Relaxed surfaces of RbF (Cmcm)

Miller indices refer to the conventional cell with roughly a = 3.6 Å, b = 10.4 Å, c = 4.4 Å. A slab's termination, or an adsorbate's site, needn't be the most stable one. Unless it was free, the lattice is the bulk crystal's, which may come from another functional.

A (010) slab (6 F and 6 Rb atoms), relaxed in r2SCAN with the first 4 atoms held:
12
Lattice="3.5643 0 0 0 4.3855 0 0 0 29.3321" pbc="T T F"
Rb 1.782 1.096 13.293
F 0 3.289 13.267
Rb 0 3.289 16.039
F 1.782 1.096 16.065
Rb 0 1.096 7.955
F 1.782 3.289 7.999
F 0 1.096 10.715
Rb 1.782 3.289 10.724
Rb 0 1.096 18.608
F 1.782 3.289 18.617
F 0 1.096 21.333
Rb 1.782 3.289 21.378

A (131) slab (14 F and 14 Rb atoms), relaxed in r2SCAN with the first 12 atoms held:
28
Lattice="5.6513 0 0 -2.2792 6.7444 0 0 0 30.7051" pbc="T T F"
F 0.851 0.568 12.311
Rb 3.676 0.588 12.327
Rb 0.851 2.753 14.016
F 3.676 2.773 14.032
Rb -0.851 5.631 14.508
F 1.975 5.611 14.492
F 1.428 1.072 16.213
Rb 4.254 1.051 16.197
F -0.273 3.909 16.673
Rb 2.552 3.93 16.689
Rb -0.273 6.094 18.378
F 2.552 6.115 18.394
F 0.463 3.708 7.849
Rb 3.288 3.683 7.782
Rb 0.462 5.949 9.285
F 3.276 5.912 9.285
Rb 0.43 1.958 9.954
F 3.257 2.033 9.964
F 0.519 4.433 11.627
Rb 3.348 4.425 11.631
F 2.884 2.249 19.078
Rb 0.056 2.258 19.074
F 0.146 4.649 20.741
Rb 2.973 4.725 20.751
Rb 2.941 0.733 21.42
F 0.127 0.771 21.42
Rb 0.115 2.999 22.924
F 2.94 2.974 22.856
